Relaxed structures: amorphous Si56Al29Y15 oxynitride with 18% N

A learned potential made each cell by melting and quenching, and DFT then relaxed it at 0 K.

A cell of the glass, with its volume free (Al11N11O51Si21Y6), relaxed in r2SCAN+rVV10:
100
Lattice="10.8102 0 0 0 10.8102 0 0 0 10.8102" pbc="T T T"
Si 3.761 6.32 0.217
O 8.272 7.568 0.182
O 1.027 0.731 0.329
Si 2.451 3.708 0.431
O 3.044 2.211 0.65
Si 2.591 0.668 0.947
N 6.465 3.018 0.905
Si 9.671 4.147 0.869
Si 6.558 1.32 1.039
O 9.942 9.508 1.298
O 5.085 0.714 1.391
Si 8.848 8.334 1.578
O 10.67 3.228 1.697
O 4.014 6.492 1.793
O 8.708 4.89 1.94
O 2.136 4.396 1.979
O 7.545 9.016 2.233
N 2.786 0.129 2.545
O 7.38 0.868 2.474
O 9.489 7.193 2.474
Y 0.892 9.654 2.776
Si 4.437 0.397 2.884
Al 3.429 5.318 2.895
Al 0.69 3.958 3.018
Y 6.438 3.511 3.127
O 1.488 7.753 3.21
Si 7.082 10.205 3.279
Si 9.063 5.856 3.373
O 5.466 10.063 3.462
O 4.687 4.475 3.713
O 4.832 1.726 3.798
O 1.236 2.651 3.942
O 10.437 5.082 3.939
O 7.623 5.19 3.954
O 2.524 5.68 4.429
Si 2.102 7.265 4.595
O 10.613 9.371 4.686
N 7.96 10.052 4.711
O 3.523 8.083 4.758
N 8.886 7.088 4.979
Si 9.063 8.78 5.105
O 5.716 6.554 5.338
Al 7.4 6.115 5.442
Al 4.512 2.002 5.513
Si 1.502 2.526 5.49
O 3.033 3.046 5.82
Si 4.701 7.752 5.846
O 1.065 7.358 5.904
O 1.409 0.984 5.957
O 5.776 3.182 5.977
Y 4.21 4.922 5.959
O 5.643 8.935 6.271
Al 8.206 0.036 6.42
N 4.12 0.56 6.445
O 0.368 3.312 6.354
Al 0.481 9.065 6.403
Y 10.321 5.501 6.468
O 8.829 1.633 6.559
O 8.014 4.916 6.599
N 9.285 9.256 6.781
O 2.094 9.594 6.811
Si 2.552 0.341 6.982
O 3.818 6.9 6.951
Al 6.805 3.81 7.307
Al 5.156 10.21 7.309
Al 10 2.465 7.501
O 6.86 0.098 7.689
O 5.64 5.095 7.873
O 1.037 5.746 8.233
O 9.954 4.064 8.306
Si 9.558 8.58 8.319
O 0.351 8.708 8.315
O 2.301 0.986 8.437
Y 2.361 7.709 8.396
O 4.164 9.292 8.538
O 9.301 6.966 8.605
O 6.819 7.525 8.631
N 6.957 2.736 8.792
O 10.443 1.396 8.856
Si 6.625 1.105 9.054
Si 6.155 6.099 9.056
O 5.052 0.678 9.261
Si 0.333 4.707 9.282
O 8.734 9.468 9.407
Al 1.238 1.709 9.553
N 7.433 5.223 9.879
Al 7.158 8.681 9.906
Si 4.522 10.061 9.933
N 1.285 3.506 10.016
Si 8.814 6.22 10.015
O 5.066 6.585 10.115
Si 7.316 3.517 10.304
O 2.561 7.185 10.43
N 7.361 0.641 10.518
N 10.194 5.407 10.595
O 5.727 9.267 10.633
Y 9.555 0.502 10.661
O 8.882 3.054 10.741
O 3.599 4.699 10.739
O 3.189 10.326 10.767

A cell of the glass, with its volume free (Al11N11O51Si21Y6), relaxed in r2SCAN+rVV10:
100
Lattice="10.6433 0 0 0 10.6433 0 0 0 10.6433" pbc="T T T"
O 1.754 1.642 0.167
O 8.558 3.684 0.324
O 0.282 4.709 0.424
O 5.035 5.572 0.404
O 0.134 7.317 0.433
N 8.174 9.941 0.387
O 4.168 1.124 0.584
Si 5.222 3.986 0.571
Y 5.947 10.317 0.637
O 6.401 7.924 0.665
Si 0.564 0.903 0.928
O 1.066 9.995 1.131
O 3.793 3.551 1.15
Si 0.591 6.029 1.347
Al 8.981 2.127 1.37
O 2.184 6.278 1.507
O 7.812 5.948 1.572
Si 7.858 4.372 1.746
N 6.308 3.683 1.902
N 7.555 1.154 2.072
Al 3.55 2.017 2.104
N 3.362 9.031 2.092
O 10.523 1.635 2.207
O 8.506 8.156 2.313
Al 6.801 7.34 2.363
Al 8.127 9.961 2.388
Si 1.991 9.866 2.604
O 8.815 3.496 2.71
O 10.407 5.909 2.699
O 6.232 9.262 2.727
O 2.329 0.816 2.839
Y 3.613 5.148 2.791
Si 6.512 2.208 2.895
O 5.083 7.04 2.961
O 4.998 1.626 3.104
Si 4.675 8.646 3.08
O 2.791 3.153 3.282
Al 9.217 6.912 3.424
O 0.858 9.305 3.585
O 9.089 10.292 3.879
O 7.551 6.542 4.11
Al 1.785 2.089 4.21
Y 9.3 1.939 4.393
O 6.987 2.461 4.447
O 0.552 3.374 4.633
O 4.492 9.114 4.61
O 9.857 7.754 4.725
Si 10.203 9.309 4.673
O 4.314 4.516 4.85
O 0.667 0.881 4.993
Y 4.927 2.303 5.425
O 2.972 1.297 5.523
Si 7.127 6.887 5.672
O 6.776 8.458 5.801
O 2.142 9.354 5.769
Si 5.392 9.307 5.944
Si 1.772 0.295 6.085
O 5.951 0.16 6.172
Si 0.37 3.766 6.212
Si 4.303 5.466 6.18
O 5.765 6.167 6.153
O 10.117 9.67 6.243
N 2.966 6.519 6.311
O 9.606 2.875 6.425
O 0.219 5.292 6.664
O 8.232 6.456 6.79
Si 2.751 8.171 6.751
O 1.774 3.235 6.919
N 4.265 8.889 7.178
O 5.778 2.127 7.505
N 4.381 4.279 7.496
Al 1.495 6.145 7.512
O 1.306 0.293 7.621
Al 0.324 9.426 7.741
Al 6.55 0.576 7.848
Al 8.748 2.702 7.97
N 7.41 4.1 7.986
N 1.531 7.976 8.024
Si 2.808 3.716 8.104
Si 5.814 3.57 8.229
Si 7.867 5.703 8.184
N 8.204 1.028 8.497
O 2.116 5.022 8.76
Si 4.399 9.36 8.783
O 3.226 2.344 8.903
O 10.099 3.295 8.922
O 6.852 6.666 9.025
O 9.863 9.475 9.135
N 5.778 10.182 9.094
O 9.169 5.751 9.277
O 3.084 10.227 9.482
Si 8.907 0.068 9.708
O 4.187 7.96 9.689
O 5.656 3.303 9.835
Si 3.092 1.173 9.997
Si 9.786 4.388 9.997
Al 5.557 6.952 10.162
O 9.882 1.164 10.607
Y 8.645 7.817 10.603
Y 2.128 8.175 10.611

A cell of the glass, with its volume free (Al11N12O50Si22Y5), relaxed in r2SCAN+rVV10:
100
Lattice="10.6961 0 0 0 10.6961 0 0 0 10.6961" pbc="T T T"
O 6.091 4.5 0.02
O 4.051 2.674 0.304
N 5.838 9.079 0.293
Al 3.25 0.965 0.387
N 1.52 1.281 0.413
O 7.216 2.279 0.417
Y 6.487 6.671 0.471
O 9.852 2.057 0.659
N 0.246 6.19 0.835
Si 0.5 7.923 0.896
Si 1.404 4.879 1.07
O 2.047 8.26 1.234
Si 8.555 2.746 1.265
Al 5.603 3.157 1.262
Si 0.624 2.005 1.598
O 8.493 4.377 1.622
O 3.427 -0.001 1.831
O 2.683 5.531 1.814
O 4.804 7.409 1.932
Si 5.746 8.791 1.948
O 0.821 3.611 1.97
Al 3.107 7.171 2.111
O 10.427 8.793 2.06
O 5.305 1.785 2.317
O 7.172 7.97 2.262
O 6.185 4.187 2.666
Si 4.526 0.553 2.902
N 0.262 1.127 2.963
N 8.373 2.362 2.951
Si 7.72 3.963 3.055
Y 1.541 9.97 3.124
N 5.456 9.872 3.226
Y 8.829 8.38 3.481
O 2.771 8.022 3.65
Si 9.563 1.43 3.809
O 8.773 10.653 4.102
O 3.503 0.92 4.17
O 9.972 6.759 4.19
O 8.261 4.726 4.4
O 3.62 3.553 4.723
O 4.224 6.141 4.651
O 0.356 4.383 4.915
Si 9.794 5.399 4.933
Si 3.416 7.525 5.035
Al 5.684 9.614 4.994
O 7.354 9.009 5.273
O 0.931 10.015 5.269
N 9.832 1.955 5.375
Si 3.325 2.072 5.359
O 6.417 0.612 5.511
Si 4.341 4.768 5.508
Si 7.871 10.535 5.462
O 4.474 8.634 5.72
O 1.779 2.207 5.816
Si 0.375 3.002 5.826
O 5.798 4.004 5.842
Al 7.448 4.713 6.161
O 6.732 6.378 6.194
O 2.416 7.586 6.26
O 9.184 5.432 6.444
Al 6.001 2.275 6.556
O 7.742 2.793 6.599
N 4.3 1.661 6.665
O 8.606 0.193 6.83
O 3.67 5.193 6.922
Si 0.941 10.056 6.865
Si 9.179 1.908 7.029
N 10.391 3.245 7.385
Al 3.457 8.522 7.477
O 0.232 8.698 7.527
O 2.527 10.113 7.497
Si 6.895 6.727 7.745
O 0.19 0.509 7.781
Al 3.464 0.882 8.058
Al 9.569 4.759 8.07
O 7.533 5.041 8.187
O 7.776 7.979 8.179
O 4.958 9.072 8.254
Si 3.809 5.949 8.384
O 6.097 2.901 8.572
O 8.822 1.684 8.732
N 5.535 6.225 8.708
N 2.771 7.194 8.748
Al 0.94 7.513 8.687
Y 9.118 9.567 8.675
O 2.624 2.237 8.799
O 10.421 6.204 8.778
O 6.766 0.094 9.138
Si 5.961 4.507 9.084
O 4.103 4.465 9.19
Al 7.213 1.752 9.41
Y 0.344 2.306 9.398
Si 5.461 9.852 9.582
O 4.173 0.298 9.671
O 9.488 4.271 9.841
Si 3.039 3.404 9.877
O 0.144 8.472 10.071
N 1.667 4.201 10.241
Si 9.771 5.814 10.348
O 8.474 6.715 10.562

A cell of the glass, with its volume free (Al11N11O51Si21Y6), relaxed in r2SCAN+rVV10:
100
Lattice="10.8543 0 0 0 10.8543 0 0 0 10.8543" pbc="T T T"
O 0.897 9.796 0.245
Al 10.098 10.45 0.165
O 9.686 1.257 0.336
O 3.794 3.341 0.587
O 4.863 5.712 0.632
O 3.304 0.115 0.971
O 0.974 3.294 0.971
O 6.478 10.528 1.129
O 8.438 5.995 1.217
Si 7.503 9.265 1.214
O 9.092 9.567 1.204
N 7.467 2.987 1.278
Si 8.59 4.307 1.304
Si 4.086 4.678 1.574
Al 4.887 10.735 1.814
O 2.933 8.391 1.942
Al 1.372 9.111 1.893
Y 2.477 1.853 2.045
Y 0.654 5.457 2.121
O 2.705 4.974 2.305
O 4.821 1.512 2.456
O 9.672 4.117 2.521
Al 6.226 2.511 2.594
N 7.288 8.325 2.649
O 0.78 10.595 2.646
O 0.558 7.732 2.737
O 5.14 4.123 2.766
Al 8.13 6.776 2.851
O 5.051 9.514 3.178
Al 3.937 8.083 3.297
O 7.222 5.408 3.43
O 4.806 6.571 3.538
O 9.655 6.343 3.664
Si 5.662 5.294 3.926
Si 6.562 9.251 3.862
N 2.059 1.383 4.15
Si 10.529 7.652 4.144
Si 0.776 0.276 4.18
O 6.877 2.567 4.238
O 7.169 10.686 4.192
Y 8.697 3.914 4.497
O 9.609 8.876 4.461
N 10.266 1.044 4.85
O 3.4 8.511 4.854
O 1.219 9.899 5.213
O 6.697 8.419 5.311
O 0.536 7.094 5.421
O 3.93 2.536 5.53
N 5.817 4.616 5.467
Al 5.624 2.776 5.562
Y 8.714 10.398 5.587
Si 2.724 1.523 5.675
Si 2.626 9.386 5.907
O 8.424 5.487 6.104
O 9.994 3.337 6.226
O 3.377 0.022 6.301
Si 10.656 1.833 6.293
Si 6.885 5.23 6.615
N 1.448 1.885 6.835
Si 0.769 7.625 6.943
Si 6.462 8.104 6.913
O 5.916 2.03 7.108
O 6.183 6.549 7.164
N 2.245 8.36 7.215
O 9.709 1.005 7.41
O 10.395 8.674 7.363
O 5.22 8.905 7.468
O 7.393 10.767 7.504
O 7.907 8.304 7.699
O 7.298 4.145 7.794
Y 9.532 4.573 7.948
Y 5.05 0.072 7.99
O 0.471 6.286 7.952
Si 8.494 0.601 8.441
Si 1.583 2.279 8.519
Si 9.257 8.579 8.525
Al 6.42 2.807 8.596
O 2.945 3.164 8.813
Al 3.214 8.078 8.79
N 0.305 3.279 8.938
O 4.31 6.766 9.169
O 9.26 10.126 9.282
N 7.83 1.835 9.366
O 5.219 4.189 9.383
O 3.577 9.719 9.352
O 1.759 1.009 9.514
O 5.073 1.763 9.588
Si 0.445 6.765 9.588
N 9.663 7.349 9.648
O 6.921 5.926 9.784
O 1.75 7.622 9.802
Si 4.136 3.037 9.858
Si 5.334 5.814 9.897
Al 2.407 10.493 10.363
Si 0.152 3.763 10.517
Al 8.087 6.911 10.542
N 9.292 3.875 10.657
O 0.493 5.489 10.657
O 7.215 8.36 10.762
Si 8.496 2.29 10.85

A cell of the glass, with its volume free (Al11N11O51Si21Y6), relaxed in r2SCAN+rVV10:
100
Lattice="10.6726 0 0 0 10.6726 0 0 0 10.6726" pbc="T T T"
N 4.261 6.325 0.13
Si 7.57 3.831 0.229
Y 6.004 9.201 0.264
O 8.02 9.626 0.753
N 6.599 4.97 0.973
O 8.861 3.211 1.067
O 10.584 5.383 1.339
O 10.328 8.208 1.391
Si 4.252 0.986 1.472
O 9.915 0.261 1.582
O 2.979 10.653 1.614
O 2.73 5.065 1.667
O 4.51 8.493 1.731
Si 9.317 9.398 1.721
O 3.912 2.452 1.912
Al 3.905 6.669 1.895
Al 0.623 6.994 2.146
O 5.569 0.27 2.205
O 2.314 7.685 2.181
Al 10.071 3.777 2.268
Si 3.101 9.162 2.274
O 1.014 2.868 2.393
Al 2.7 3.503 2.564
Al 0.231 1.205 2.715
O 8.721 8.995 3.172
O 9.544 2.196 3.331
Y 6.805 5.163 3.259
O 4.924 6.267 3.257
O 0.924 10.504 3.401
O 9.433 4.686 3.654
Si 6.043 0.097 3.801
O 0.472 6.598 3.815
O 7.578 0.626 3.933
O 3.282 9.432 3.871
O 6.958 3.102 3.997
O 6.258 9.153 4.148
Si 8.206 2.094 4.229
O 3.365 3.692 4.232
O 7.592 6.86 4.432
Si 7.784 8.518 4.352
Si 10.558 5.373 4.649
O 5.021 0.87 4.718
Al 1.901 10.244 4.752
Y 4.256 7.623 4.929
O 1.023 4.307 5.189
O 2.919 6.092 5.426
Si 2.634 4.544 5.467
Y 5.101 2.768 5.606
O 1.748 1.076 5.671
O 8.74 2.219 5.8
O 8.474 8.622 5.797
O 9.773 5.749 6.021
O 1.721 9.023 5.981
Al 8.448 6.894 6.108
O 6.268 4.548 6.171
O 4.147 9.371 6.669
O 7.325 0.261 6.802
O 3.413 3.819 6.764
N 5.395 7.076 6.809
Si 8.736 1.037 6.975
N 10.138 0.052 7.067
Si 1.013 0.991 7.114
Si 2.565 9.377 7.303
Si 6.179 5.675 7.361
O 0.758 2.496 7.743
N 7.826 6.172 7.669
Y 9.236 4.049 7.753
Si 4.599 8.162 7.769
Al 7.021 9.8 8.063
N 2.017 0.07 8.166
O 8.725 1.952 8.33
O 5.116 2.289 8.35
N 3.007 8.031 8.338
Si 9.998 9.443 8.301
Al 4.139 3.846 8.442
O 0.449 8.249 8.426
N 8.444 8.748 8.51
N 5.475 5.06 8.788
O 5.59 9.002 8.751
Si 8.166 7.15 9.04
O 6.848 0.316 9.421
Al 1.298 3.01 9.378
O 0.04 4.289 9.506
O 8.08 4.256 9.471
Si 1.738 7.93 9.456
Si 5.793 1.559 9.618
N 2.848 3.937 9.7
O 10.26 10.315 9.664
Al 1.338 0.039 9.912
O 9.455 6.582 9.851
O 6.838 7.112 10.077
Si 5.784 5.767 10.324
N 1.519 6.423 10.255
O 0.995 1.668 10.446
Si 10.66 5.667 10.372
Y 8.866 1.113 10.472
O 1.903 9.155 10.511
O 4.668 0.797 10.563
Si 2.874 5.337 10.625
O 6.719 2.403 10.67

A cell of the glass, with its volume free (Al11N11O51Si21Y6), relaxed in r2SCAN+rVV10:
100
Lattice="10.6994 0 0 0 10.6994 0 0 0 10.6994" pbc="T T T"
Si 1.468 8.582 0.05
O 3.624 1.348 0.357
O 2.935 7.943 0.525
O 8.785 2.637 0.649
O 1.253 5.4 0.617
Si 8.827 8.581 0.655
O 6.261 0.499 0.765
Si 3.952 2.849 0.938
N 9.369 6.945 0.856
Si 1.162 3.795 1.049
O 0.658 9.153 1.295
Y 1.398 0.462 1.498
N 5.467 8.431 1.656
O 5.315 2.757 1.801
N 2.576 3.298 1.895
O 7.369 5.295 1.871
Si 3.778 8.501 1.915
O 10.568 3.786 2.018
Si 6.155 1.372 2.084
O 8.301 9.048 2.077
Si 9.048 2.423 2.25
O 3.309 10.044 2.177
Al 8.721 6.436 2.555
O 10.206 1.323 2.688
O 7.601 1.729 2.681
O 4.78 5.822 2.83
Al 6.824 8.595 2.948
O 3.111 7.574 3.033
Si 6.327 5.557 3.206
O 5.453 0.528 3.324
O 10.315 6.075 3.266
O 1.631 0.381 3.696
Si 2.685 3.228 3.683
O 8.954 3.426 3.687
N 7.323 6.925 3.721
Al 3.441 0.255 3.792
Al 10.515 4.264 3.809
Si 3.529 6.308 3.992
O 3.629 2.011 4.085
O 6.396 4.294 4.18
Al 0.383 1.429 4.314
O 3.187 4.669 4.33
N 1.15 3.123 4.39
O 7.018 9.461 4.506
Al 6.417 0.369 4.791
Al 7.589 3.276 4.845
Si 0.13 6.611 4.804
N 1.846 6.705 4.997
O 4.611 6.781 5.148
O 3.764 9.812 5.092
O 7.456 1.62 5.348
O 9.825 7.773 5.255
O 10.428 5.098 5.409
Y 7.803 7.91 5.812
O 10.221 1.294 5.877
Y 1.755 4.658 6.322
O 5.568 0.411 6.379
O 7.591 3.854 6.529
Si 4.457 9.947 6.53
Al 2.047 7.49 6.64
Si 4.838 7.031 6.728
O 5.385 8.592 6.841
O 6.316 6.241 7.046
O 0.629 6.405 7.328
Si 10.506 1.683 7.394
O 5.044 3.915 7.449
Si 6.512 4.62 7.451
N 1.119 8.842 7.465
Y 7.196 1.513 7.578
O 0.666 3.07 7.572
N 3.452 6.778 7.583
O 3.346 10.296 7.661
O 7.846 10.117 7.927
O 9.175 7.887 8.145
O 0.771 0.65 8.151
Si 0.134 7.671 8.17
Si 1.832 10.134 8.23
O 9.272 2.072 8.454
O 2.947 2.178 8.494
O 2.191 4.606 8.659
Al 4.472 2.946 8.79
Si 1.704 3.092 8.902
O 7.077 4.392 8.945
O 5.566 1.601 9.041
Si 8.386 9.104 9.013
Y 3.289 6.103 9.755
N 0.711 7.361 9.79
O 4.939 9.472 9.836
Al 9.676 3.107 9.938
O 9.702 4.946 9.913
O 1.9 9.903 9.871
O 5.364 6.785 10.167
N 7.434 8.307 10.23
O 9.489 9.571 10.176
Al 5.001 0.452 10.272
N 0.831 2.816 10.364
O 4.176 3.868 10.353
Y 7.405 5.809 10.446
Si 5.743 8.337 10.649
Si 10.583 6.118 10.674
